Relaxed structures from a DFT study of these cases:
- the reaction Ni* + Hacac(g) → Ni(acac)* + H* (on O) at a top Ni atom (originally bonded to 5 O) on bare NiO(100)
- a top Ni atom (originally bonded to 5 O) carrying 1 acac (the surface has 1 H on its O atoms) on bare NiO(100)

They can include metastable forms and reference structures, such as a clean host or a free molecule. Learned potentials proposed many of the starting structures, and made any amorphous part.

A slab (C5H8Ni80O82), relaxed in r2SCAN+rVV10 with the first 64 atoms held:
175
Lattice="11.7531 0 0 2.9383 11.7208 0 0 0 27.5" pbc="T T F"
O 0 0.001 6
O 2.938 0.001 6
O 5.876 0.001 6
O 8.815 0.001 6
Ni 1.469 1.471 6.013
Ni 4.407 1.471 6.012
Ni 7.346 1.471 6.012
Ni 10.284 1.471 6.012
O 2.938 2.932 6
O 5.876 2.932 6
O 8.815 2.932 6
O 11.753 2.932 6
Ni 1.469 4.401 6.013
Ni 4.407 4.401 6.013
Ni 7.346 4.401 6.013
Ni 10.284 4.401 6.013
O 2.938 5.862 6
O 5.876 5.862 6
O 8.815 5.862 6
O 11.753 5.862 6
Ni 4.407 7.331 6.013
Ni 7.346 7.331 6.013
Ni 10.284 7.331 6.013
Ni 13.222 7.331 6.013
O 2.938 8.792 6
O 5.877 8.792 6
O 8.815 8.792 6
O 11.753 8.792 6
Ni 4.407 10.261 6.013
Ni 7.346 10.261 6.013
Ni 10.284 10.261 6.013
Ni 13.222 10.261 6.013
Ni 2.938 2.915 8.049
Ni 5.877 2.915 8.049
Ni 8.815 2.915 8.049
Ni 11.753 2.915 8.049
Ni 2.938 5.845 8.049
Ni 5.877 5.845 8.049
Ni 8.815 5.845 8.049
Ni 11.753 5.845 8.049
Ni 2.938 8.775 8.049
Ni 5.877 8.775 8.049
Ni 8.815 8.775 8.049
Ni 11.753 8.775 8.049
Ni 2.938 11.705 8.049
Ni 5.876 11.705 8.049
Ni 8.815 11.705 8.049
Ni 11.753 11.705 8.049
O 1.469 1.448 8.062
O 4.407 1.448 8.061
O 7.346 1.448 8.061
O 10.284 1.448 8.062
O 1.469 4.378 8.062
O 4.407 4.378 8.062
O 7.346 4.378 8.062
O 10.284 4.378 8.062
O 4.407 7.308 8.062
O 7.346 7.308 8.062
O 10.284 7.308 8.062
O 13.222 7.308 8.062
O 4.407 10.238 8.062
O 7.346 10.238 8.062
O 10.284 10.238 8.062
O 13.222 10.238 8.062
Ni 1.469 1.441 10.128
Ni 4.408 1.441 10.13
Ni 7.346 1.441 10.128
Ni 10.284 1.442 10.128
O 2.942 2.909 10.13
O 5.877 2.908 10.131
O 8.814 2.912 10.133
O 11.754 2.906 10.128
Ni 1.47 4.373 10.13
Ni 4.405 4.37 10.141
Ni 7.346 4.372 10.135
Ni 10.284 4.373 10.13
O 2.942 5.836 10.133
O 5.875 5.836 10.144
O 8.81 5.84 10.135
O 11.75 5.835 10.128
Ni 4.406 7.304 10.141
Ni 7.345 7.302 10.137
Ni 10.284 7.3 10.13
Ni 13.223 7.301 10.129
O 2.943 8.766 10.13
O 5.88 8.762 10.133
O 8.814 8.764 10.132
O 11.752 8.765 10.127
Ni 4.409 10.232 10.13
Ni 7.345 10.232 10.129
Ni 10.284 10.232 10.129
Ni 13.223 10.231 10.127
O 2.936 11.698 10.127
O 5.877 11.698 10.128
O 8.815 11.696 10.127
O 11.751 11.697 10.126
O 1.465 1.431 12.189
O 4.408 1.43 12.196
O 7.356 1.434 12.19
O 10.283 1.436 12.195
Ni 2.938 2.897 12.207
Ni 5.878 2.895 12.213
Ni 8.817 2.898 12.208
Ni 11.754 2.897 12.21
O 1.463 4.36 12.192
O 4.425 4.37 12.242
O 7.329 4.39 12.225
O 10.281 4.365 12.198
Ni 2.944 5.827 12.219
Ni 5.857 5.824 12.197
Ni 8.815 5.829 12.224
Ni 11.755 5.828 12.208
O 4.425 7.282 12.242
O 7.328 7.27 12.228
O 10.282 7.297 12.198
O 13.217 7.3 12.191
Ni 2.939 8.758 12.208
Ni 5.877 8.758 12.219
Ni 8.817 8.759 12.207
Ni 11.754 8.759 12.209
O 4.407 10.228 12.197
O 7.354 10.227 12.192
O 10.285 10.226 12.195
O 13.22 10.229 12.189
Ni 2.938 11.687 12.208
Ni 5.878 11.689 12.21
Ni 8.818 11.691 12.208
Ni 11.755 11.689 12.206
Ni 1.463 1.405 14.239
Ni 4.413 1.415 14.249
Ni 7.349 1.401 14.243
Ni 10.293 1.409 14.246
O 2.905 2.847 14.231
O 5.91 2.852 14.23
Ni 1.469 4.35 14.243
Ni 10.303 4.345 14.249
O 2.911 5.814 14.219
Ni 10.302 7.274 14.248
Ni 13.221 7.269 14.241
O 2.905 8.782 14.232
O 5.908 8.774 14.239
Ni 4.415 10.211 14.248
Ni 7.35 10.221 14.243
Ni 10.292 10.209 14.246
Ni 13.215 10.214 14.239
O 8.836 2.872 14.254
O 11.751 2.882 14.261
Ni 7.402 4.285 14.271
O 8.835 5.814 14.274
O 11.754 5.814 14.256
Ni 7.404 7.336 14.276
O 11.753 8.746 14.261
O 8.837 8.754 14.254
O 2.937 11.675 14.259
O 5.878 11.678 14.259
O 8.82 11.671 14.258
O 11.756 11.675 14.258
Ni 4.36 4.276 14.35
Ni 4.359 7.357 14.355
O 6.008 5.811 14.51
H 5.695 5.816 15.445
O 4.551 4.387 16.336
O 4.543 7.197 16.338
H 2.529 2.736 16.743
H 2.507 8.835 16.713
C 3.563 4.544 17.121
C 3.549 7.035 17.114
C 3.066 5.788 17.538
C 2.898 3.287 17.614
C 2.863 8.287 17.592
H 3.648 2.651 18.092
H 3.596 8.929 18.085
H 2.235 5.785 18.231
H 2.079 3.473 18.306
H 2.031 8.092 18.266

A slab (C5H8Ni80O82), relaxed in r2SCAN+rVV10 with the first 64 atoms held:
175
Lattice="11.7531 0 0 2.9383 11.7208 0 0 0 27.5" pbc="T T F"
O 0 0.001 6
O 2.938 0.001 6
O 5.876 0.001 6
O 8.815 0.001 6
Ni 1.469 1.471 6.013
Ni 4.407 1.471 6.012
Ni 7.346 1.471 6.012
Ni 10.284 1.471 6.012
O 2.938 2.932 6
O 5.876 2.932 6
O 8.815 2.932 6
O 11.753 2.932 6
Ni 1.469 4.401 6.013
Ni 4.407 4.401 6.013
Ni 7.346 4.401 6.013
Ni 10.284 4.401 6.013
O 2.938 5.862 6
O 5.876 5.862 6
O 8.815 5.862 6
O 11.753 5.862 6
Ni 4.407 7.331 6.013
Ni 7.346 7.331 6.013
Ni 10.284 7.331 6.013
Ni 13.222 7.331 6.013
O 2.938 8.792 6
O 5.877 8.792 6
O 8.815 8.792 6
O 11.753 8.792 6
Ni 4.407 10.261 6.013
Ni 7.346 10.261 6.013
Ni 10.284 10.261 6.013
Ni 13.222 10.261 6.013
Ni 2.938 2.915 8.049
Ni 5.877 2.915 8.049
Ni 8.815 2.915 8.049
Ni 11.753 2.915 8.049
Ni 2.938 5.845 8.049
Ni 5.877 5.845 8.049
Ni 8.815 5.845 8.049
Ni 11.753 5.845 8.049
Ni 2.938 8.775 8.049
Ni 5.877 8.775 8.049
Ni 8.815 8.775 8.049
Ni 11.753 8.775 8.049
Ni 2.938 11.705 8.049
Ni 5.876 11.705 8.049
Ni 8.815 11.705 8.049
Ni 11.753 11.705 8.049
O 1.469 1.448 8.062
O 4.407 1.448 8.061
O 7.346 1.448 8.061
O 10.284 1.448 8.062
O 1.469 4.378 8.062
O 4.407 4.378 8.062
O 7.346 4.378 8.062
O 10.284 4.378 8.062
O 4.407 7.308 8.062
O 7.346 7.308 8.062
O 10.284 7.308 8.062
O 13.222 7.308 8.062
O 4.407 10.238 8.062
O 7.346 10.238 8.062
O 10.284 10.238 8.062
O 13.222 10.238 8.062
Ni 1.472 1.442 10.13
Ni 4.407 1.443 10.133
Ni 7.345 1.443 10.131
Ni 10.284 1.441 10.128
O 2.938 2.905 10.128
O 5.878 2.904 10.13
O 8.817 2.906 10.126
O 11.752 2.904 10.126
Ni 1.469 4.371 10.128
Ni 4.409 4.37 10.141
Ni 7.345 4.37 10.129
Ni 10.285 4.372 10.128
O 2.94 5.838 10.129
O 5.878 5.841 10.13
O 8.813 5.841 10.131
O 11.752 5.838 10.127
Ni 4.404 7.297 10.138
Ni 7.347 7.3 10.13
Ni 10.285 7.304 10.13
Ni 13.223 7.303 10.131
O 2.944 8.767 10.134
O 5.877 8.769 10.137
O 8.81 8.77 10.134
O 11.752 8.769 10.129
Ni 4.406 10.233 10.132
Ni 7.346 10.233 10.137
Ni 10.285 10.232 10.131
Ni 13.223 10.23 10.13
O 2.941 11.693 10.13
O 5.878 11.691 10.135
O 8.811 11.693 10.134
O 11.753 11.697 10.128
O 1.465 1.426 12.192
O 4.41 1.426 12.201
O 7.349 1.432 12.194
O 10.287 1.434 12.194
Ni 2.944 2.906 12.212
Ni 5.874 2.907 12.219
Ni 8.816 2.899 12.208
Ni 11.752 2.897 12.206
O 1.456 4.358 12.186
O 4.409 4.356 12.22
O 7.361 4.364 12.19
O 10.284 4.367 12.192
Ni 2.94 5.819 12.201
Ni 5.873 5.817 12.211
Ni 8.818 5.827 12.205
Ni 11.755 5.831 12.209
O 4.422 7.307 12.235
O 7.337 7.325 12.21
O 10.282 7.299 12.198
O 13.216 7.302 12.195
Ni 5.866 8.74 12.183
Ni 2.94 8.751 12.223
Ni 8.818 8.764 12.221
Ni 11.756 8.76 12.212
O 4.432 10.208 12.219
O 7.321 10.203 12.234
O 10.282 10.229 12.201
O 13.223 10.232 12.194
Ni 2.936 11.69 12.204
Ni 5.88 11.693 12.222
Ni 8.817 11.694 12.21
Ni 11.754 11.692 12.21
Ni 1.468 1.43 14.242
Ni 7.352 1.429 14.248
Ni 10.278 1.423 14.246
O 2.915 2.866 14.235
Ni 1.461 4.345 14.237
Ni 7.338 4.338 14.246
Ni 10.288 4.341 14.244
O 2.874 5.81 14.193
O 5.94 5.828 14.205
O 8.838 5.807 14.249
Ni 7.407 7.226 14.244
Ni 10.302 7.275 14.249
O 2.938 8.777 14.249
Ni 13.215 10.206 14.242
Ni 4.362 10.269 14.25
Ni 4.41 1.454 14.253
O 5.895 2.871 14.251
O 8.822 2.887 14.257
O 11.746 2.883 14.257
O 11.746 5.812 14.257
Ni 4.362 7.173 14.341
Ni 13.223 7.273 14.256
O 8.828 8.747 14.274
O 11.756 8.746 14.264
Ni 10.303 10.21 14.25
Ni 7.413 10.281 14.282
O 5.875 11.686 14.276
O 8.833 11.691 14.259
O 11.756 11.679 14.262
O 14.681 11.689 14.257
Ni 4.402 4.364 14.391
O 5.967 8.836 14.504
H 5.693 8.619 15.43
O 4.655 7.529 16.292
O 4.288 4.692 16.363
H 2.067 3.322 16.495
C 3.255 5.021 17.001
H 3.027 9.498 17.012
C 3.687 7.487 17.128
C 2.29 3.922 17.384
C 2.954 6.338 17.428
H 1.367 4.289 17.831
C 3.336 8.79 17.789
H 2.787 3.245 18.084
H 2.108 6.458 18.093
H 4.228 9.204 18.265
H 2.543 8.697 18.528

A slab (C5H8Ni80O82), relaxed in r2SCAN+rVV10 with the first 64 atoms held:
175
Lattice="11.7531 0 0 2.9383 11.7208 0 0 0 27.5" pbc="T T F"
O 0 0.001 6
O 2.938 0.001 6
O 5.876 0.001 6
O 8.815 0.001 6
Ni 1.469 1.471 6.013
Ni 4.407 1.471 6.012
Ni 7.346 1.471 6.012
Ni 10.284 1.471 6.012
O 2.938 2.932 6
O 5.876 2.932 6
O 8.815 2.932 6
O 11.753 2.932 6
Ni 1.469 4.401 6.013
Ni 4.407 4.401 6.013
Ni 7.346 4.401 6.013
Ni 10.284 4.401 6.013
O 2.938 5.862 6
O 5.876 5.862 6
O 8.815 5.862 6
O 11.753 5.862 6
Ni 4.407 7.331 6.013
Ni 7.346 7.331 6.013
Ni 10.284 7.331 6.013
Ni 13.222 7.331 6.013
O 2.938 8.792 6
O 5.877 8.792 6
O 8.815 8.792 6
O 11.753 8.792 6
Ni 4.407 10.261 6.013
Ni 7.346 10.261 6.013
Ni 10.284 10.261 6.013
Ni 13.222 10.261 6.013
Ni 2.938 2.915 8.049
Ni 5.877 2.915 8.049
Ni 8.815 2.915 8.049
Ni 11.753 2.915 8.049
Ni 2.938 5.845 8.049
Ni 5.877 5.845 8.049
Ni 8.815 5.845 8.049
Ni 11.753 5.845 8.049
Ni 2.938 8.775 8.049
Ni 5.877 8.775 8.049
Ni 8.815 8.775 8.049
Ni 11.753 8.775 8.049
Ni 2.938 11.705 8.049
Ni 5.876 11.705 8.049
Ni 8.815 11.705 8.049
Ni 11.753 11.705 8.049
O 1.469 1.448 8.062
O 4.407 1.448 8.061
O 7.346 1.448 8.061
O 10.284 1.448 8.062
O 1.469 4.378 8.062
O 4.407 4.378 8.062
O 7.346 4.378 8.062
O 10.284 4.378 8.062
O 4.407 7.308 8.062
O 7.346 7.308 8.062
O 10.284 7.308 8.062
O 13.222 7.308 8.062
O 4.407 10.238 8.062
O 7.346 10.238 8.062
O 10.284 10.238 8.062
O 13.222 10.238 8.062
Ni 1.47 1.439 10.13
Ni 4.407 1.439 10.132
Ni 7.345 1.441 10.129
Ni 10.285 1.441 10.128
O 2.943 2.909 10.133
O 5.877 2.912 10.133
O 8.811 2.911 10.133
O 11.754 2.906 10.129
Ni 1.469 4.372 10.13
Ni 4.405 4.37 10.131
Ni 7.346 4.371 10.135
Ni 10.285 4.371 10.131
O 2.942 5.835 10.132
O 5.877 5.836 10.137
O 8.81 5.834 10.134
O 11.751 5.834 10.129
Ni 4.405 7.307 10.137
Ni 7.347 7.304 10.131
Ni 10.284 7.3 10.13
Ni 13.222 7.301 10.131
O 2.939 8.766 10.127
O 5.879 8.763 10.13
O 8.815 8.764 10.13
O 11.752 8.765 10.127
Ni 4.409 10.234 10.141
Ni 7.344 10.233 10.13
Ni 10.284 10.232 10.128
Ni 13.222 10.232 10.127
O 2.938 11.698 10.128
O 5.878 11.699 10.132
O 8.816 11.699 10.129
O 11.751 11.699 10.126
O 1.47 1.438 12.196
O 4.408 1.439 12.199
O 7.347 1.441 12.199
O 10.279 1.439 12.19
Ni 2.936 2.892 12.208
Ni 5.878 2.893 12.219
Ni 8.816 2.897 12.208
Ni 11.755 2.894 12.211
O 1.472 4.359 12.193
O 4.432 4.379 12.214
O 7.322 4.387 12.231
O 10.282 4.362 12.201
Ni 2.938 5.835 12.219
Ni 5.864 5.838 12.186
Ni 8.818 5.825 12.22
Ni 11.756 5.827 12.211
O 4.42 7.276 12.232
O 7.335 7.266 12.211
O 10.281 7.292 12.197
O 13.212 7.289 12.194
Ni 2.94 8.764 12.199
Ni 5.873 8.766 12.215
Ni 8.818 8.76 12.204
Ni 11.755 8.757 12.209
O 4.411 10.226 12.221
O 7.36 10.228 12.193
O 10.286 10.227 12.193
O 13.212 10.231 12.186
Ni 2.945 11.679 12.213
Ni 5.87 11.678 12.223
Ni 8.815 11.688 12.21
Ni 11.753 11.69 12.205
Ni 1.466 1.395 14.247
Ni 7.345 1.393 14.248
Ni 10.29 1.41 14.238
Ni 1.464 4.343 14.244
Ni 4.361 4.282 14.241
O 2.94 5.782 14.244
Ni 7.407 7.325 14.25
Ni 10.304 7.275 14.248
O 2.874 8.748 14.187
O 5.938 8.729 14.211
O 8.838 8.75 14.249
Ni 7.337 10.21 14.247
Ni 10.289 10.205 14.244
Ni 13.214 10.211 14.237
O 14.67 11.697 14.236
Ni 4.405 1.392 14.25
O 2.928 2.87 14.257
O 5.874 2.868 14.273
O 8.832 2.868 14.26
O 11.757 2.884 14.261
Ni 7.412 4.274 14.276
Ni 10.306 4.343 14.251
O 8.83 5.812 14.273
O 11.758 5.813 14.263
Ni 13.228 7.278 14.257
Ni 4.363 7.393 14.344
O 11.747 8.747 14.258
O 5.888 11.687 14.257
O 8.821 11.668 14.26
O 11.748 11.676 14.257
Ni 4.397 10.203 14.395
O 5.971 5.72 14.494
H 5.688 5.935 15.418
O 4.663 7.006 16.288
O 4.249 9.829 16.365
H 13.946 11.311 16.491
C 3.192 9.477 16.947
H 3.107 4.986 17.001
C 3.681 7.026 17.111
C 13.918 10.541 17.266
C 2.913 8.156 17.385
H 12.91 10.138 17.378
C 3.357 5.719 17.776
H 2.049 8.022 18.023
H 14.194 11.028 18.207
H 4.245 5.35 18.293
H 2.533 5.79 18.483
